Relaxed surfaces of TaCu3Pt8 (C2/m)

Miller indices refer to the conventional cell with roughly a = 7.9 Å, b = 7.9 Å, c = 6.0 Å, beta = 109.0°. A slab's termination, or an adsorbate's site, needn't be the most stable one. Unless it was free, the lattice is the bulk crystal's, which may come from another functional.

A (001) slab (6 Cu, 16 Pt and 2 Ta atoms), relaxed in RPBE:
24
Lattice="5.6222 0 0 0.0081 5.6222 0 0 0 24.3583" pbc="T T F"
Pt 1.414 1.412 7.509
Pt 4.214 1.406 7.498
Pt 1.412 4.211 7.498
Pt 4.219 4.213 7.482
Ta 5.623 5.615 9.211
Cu 2.826 2.822 9.295
Cu 5.613 2.817 9.292
Cu 2.825 5.608 9.292
Pt 1.408 1.406 11.09
Pt 4.216 1.405 11.144
Pt 1.411 4.214 11.144
Pt 4.219 4.213 11.14
Pt 5.622 2.804 13.214
Pt 2.812 5.618 13.214
Pt 5.627 5.618 13.218
Pt 2.807 2.803 13.268
Cu 1.389 1.387 15.063
Cu 4.225 1.392 15.067
Cu 1.398 4.223 15.067
Ta 4.223 4.217 15.147
Pt 2.801 2.797 16.849
Pt 5.624 2.803 16.861
Pt 2.811 5.62 16.861
Pt 5.627 5.619 16.876

A (001) slab with O added as an adsorbate (12 Cu, 1 O, 32 Pt and 4 Ta atoms), relaxed in RPBE with the first 24 atoms held:
49
Lattice="-5.6141 5.6222 0 -5.6303 -5.6222 0 0 0 24.3583" pbc="T T F"
Pt -7.034 -1.409 6.232
Pt -4.218 -1.411 6.248
Pt -1.411 -1.409 6.232
Pt -7.031 1.406 6.248
Pt -1.409 1.406 6.248
Pt -4.21 4.211 6.248
Pt -4.216 -4.21 6.259
Pt -4.208 1.412 6.259
Cu -8.427 -2.8 8.045
Cu -5.64 -2.805 8.042
Cu -2.804 -2.8 8.045
Cu -8.427 -0.014 8.042
Ta -5.63 -0.008 7.961
Cu -2.805 -0.014 8.042
Ta -0.008 -0.008 7.961
Cu -5.632 2.817 8.042
Pt -4.222 -4.216 9.84
Pt -4.214 1.406 9.84
Pt -7.034 -1.409 9.89
Pt -4.219 -1.408 9.894
Pt -1.411 -1.409 9.89
Pt -7.028 1.405 9.894
Pt -1.406 1.405 9.894
Pt -4.211 4.214 9.894
Pt -5.628 -2.818 11.955
Pt -8.438 -0.004 11.968
Pt -5.622 -0.001 11.959
Pt -2.815 -0.001 11.976
Pt -8.435 2.797 12.028
Pt -5.618 2.807 11.976
Pt -2.812 2.803 12.019
Pt -5.611 5.618 11.979
Cu -6.99 -4.248 13.812
Cu -4.236 -1.398 13.795
Cu -9.87 1.36 13.814
Cu -6.98 1.415 13.815
Cu -4.247 1.422 13.815
Cu -4.238 4.219 13.825
Ta -7.023 -1.405 13.867
Ta -1.437 -1.405 13.853
Pt -8.407 -2.838 15.58
Pt -5.611 -2.819 15.59
Pt -2.841 -2.829 15.566
Pt -8.396 0.01 15.588
Pt -5.605 0 15.603
Pt -2.834 0.006 15.575
Pt -5.622 -5.571 15.735
Pt -5.611 2.749 15.733
O -5.629 4.211 17.047

A (001) slab with O added as an adsorbate (12 Cu, 1 O, 32 Pt and 4 Ta atoms), relaxed in RPBE with the first 24 atoms held:
49
Lattice="-5.6141 5.6222 0 -5.6303 -5.6222 0 0 0 24.3583" pbc="T T F"
Pt -7.034 -1.409 6.232
Pt -4.218 -1.411 6.248
Pt -1.411 -1.409 6.232
Pt -7.031 1.406 6.248
Pt -1.409 1.406 6.248
Pt -4.21 4.211 6.248
Pt -4.216 -4.21 6.259
Pt -4.208 1.412 6.259
Cu -8.427 -2.8 8.045
Cu -5.64 -2.805 8.042
Cu -2.804 -2.8 8.045
Cu -8.427 -0.014 8.042
Ta -5.63 -0.008 7.961
Cu -2.805 -0.014 8.042
Ta -0.008 -0.008 7.961
Cu -5.632 2.817 8.042
Pt -4.222 -4.216 9.84
Pt -4.214 1.406 9.84
Pt -7.034 -1.409 9.89
Pt -4.219 -1.408 9.894
Pt -1.411 -1.409 9.89
Pt -7.028 1.405 9.894
Pt -1.406 1.405 9.894
Pt -4.211 4.214 9.894
Pt -5.631 -2.819 11.974
Pt -2.826 -2.819 12.005
Pt -8.444 -0.003 11.954
Pt -5.622 -0.001 11.969
Pt -2.819 -0.003 11.972
Pt -0.005 -0.004 11.98
Pt -5.619 2.801 11.965
Pt -2.814 2.803 12.025
Cu -4.238 -4.23 13.795
Cu -4.209 -1.37 13.815
Cu -7.02 1.392 13.79
Cu -4.209 1.388 13.84
Cu -1.432 1.39 13.823
Cu -4.201 4.195 13.815
Ta -7.027 -1.403 13.87
Ta -7.014 4.212 13.871
Pt -5.62 -2.803 15.574
Pt -2.833 -2.828 15.569
Pt -8.448 0.003 15.578
Pt -5.662 0.001 15.622
Pt -5.653 2.796 15.607
Pt -5.606 5.601 15.59
Pt -8.499 -2.74 15.749
Pt -2.867 -0.084 15.753
O -2.399 1.399 16.965

A (001) slab with O added as an adsorbate (12 Cu, 1 O, 32 Pt and 4 Ta atoms), relaxed in RPBE with the first 24 atoms held:
49
Lattice="-5.6141 5.6222 0 -5.6303 -5.6222 0 0 0 24.3583" pbc="T T F"
Pt -7.034 -1.409 6.232
Pt -4.218 -1.411 6.248
Pt -1.411 -1.409 6.232
Pt -7.031 1.406 6.248
Pt -1.409 1.406 6.248
Pt -4.21 4.211 6.248
Pt -4.216 -4.21 6.259
Pt -4.208 1.412 6.259
Cu -8.427 -2.8 8.045
Cu -5.64 -2.805 8.042
Cu -2.804 -2.8 8.045
Cu -8.427 -0.014 8.042
Ta -5.63 -0.008 7.961
Cu -2.805 -0.014 8.042
Ta -0.008 -0.008 7.961
Cu -5.632 2.817 8.042
Pt -4.222 -4.216 9.84
Pt -4.214 1.406 9.84
Pt -7.034 -1.409 9.89
Pt -4.219 -1.408 9.894
Pt -1.411 -1.409 9.89
Pt -7.028 1.405 9.894
Pt -1.406 1.405 9.894
Pt -4.211 4.214 9.894
Pt -5.626 -2.813 11.967
Pt -2.831 -2.826 12.017
Pt -8.45 -0.001 11.966
Pt -5.618 -0.002 11.97
Pt -2.824 -0.014 11.968
Pt -5.615 2.797 11.964
Pt -2.822 2.812 12.02
Pt -5.613 5.609 11.972
Cu -1.399 1.389 13.749
Cu -4.28 -4.234 13.824
Cu -4.233 -1.405 13.841
Cu -7.019 1.392 13.8
Cu -4.193 1.386 13.825
Cu -4.223 4.219 13.839
Ta -7.028 -1.376 13.858
Ta -7.021 4.183 13.857
Pt -2.84 -2.834 15.575
Pt -8.454 0.006 15.584
Pt -5.616 0.005 15.598
Pt -5.607 2.792 15.585
Pt -8.438 -2.792 15.66
Pt -5.643 -2.796 15.664
Pt -2.809 -0.036 15.664
Pt -5.628 5.583 15.678
O -1.426 1.404 16.668

A (001) slab with OH added as an adsorbate (12 Cu, 1 H, 1 O, 32 Pt and 4 Ta atoms), relaxed in RPBE with the first 24 atoms held:
50
Lattice="-5.6141 5.6222 0 -5.6303 -5.6222 0 0 0 24.3583" pbc="T T F"
Pt -7.034 -1.409 6.232
Pt -4.218 -1.411 6.248
Pt -1.411 -1.409 6.232
Pt -7.031 1.406 6.248
Pt -1.409 1.406 6.248
Pt -4.21 4.211 6.248
Pt -4.216 -4.21 6.259
Pt -4.208 1.412 6.259
Cu -8.427 -2.8 8.045
Cu -5.64 -2.805 8.042
Cu -2.804 -2.8 8.045
Cu -8.427 -0.014 8.042
Ta -5.63 -0.008 7.961
Cu -2.805 -0.014 8.042
Ta -0.008 -0.008 7.961
Cu -5.632 2.817 8.042
Pt -4.222 -4.216 9.84
Pt -4.214 1.406 9.84
Pt -7.034 -1.409 9.89
Pt -4.219 -1.408 9.894
Pt -1.411 -1.409 9.89
Pt -7.028 1.405 9.894
Pt -1.406 1.405 9.894
Pt -4.211 4.214 9.894
Pt -5.626 -2.817 11.968
Pt -2.825 -2.817 12.025
Pt -8.44 -0.003 11.951
Pt -5.625 -0.002 11.954
Pt -2.815 -0.001 11.97
Pt -0.005 0 11.975
Pt -5.618 2.806 11.973
Pt -2.815 2.805 12.019
Cu -4.264 -4.252 13.81
Cu -9.873 -1.369 13.808
Cu -4.209 -1.365 13.81
Cu -7.018 1.392 13.789
Cu -4.201 1.365 13.809
Cu -1.399 1.379 13.828
Ta -7.028 -1.407 13.867
Ta -7.022 4.198 13.887
Pt -5.618 -2.787 15.591
Pt -8.43 0.005 15.577
Pt -5.633 0.007 15.591
Pt -8.445 2.775 15.58
Pt -5.612 2.779 15.588
Pt -2.829 2.829 15.581
Pt -11.188 -0.006 15.695
Pt -2.87 -0.007 15.684
O -1.404 0.078 17.294
H -1.404 -0.83 17.653
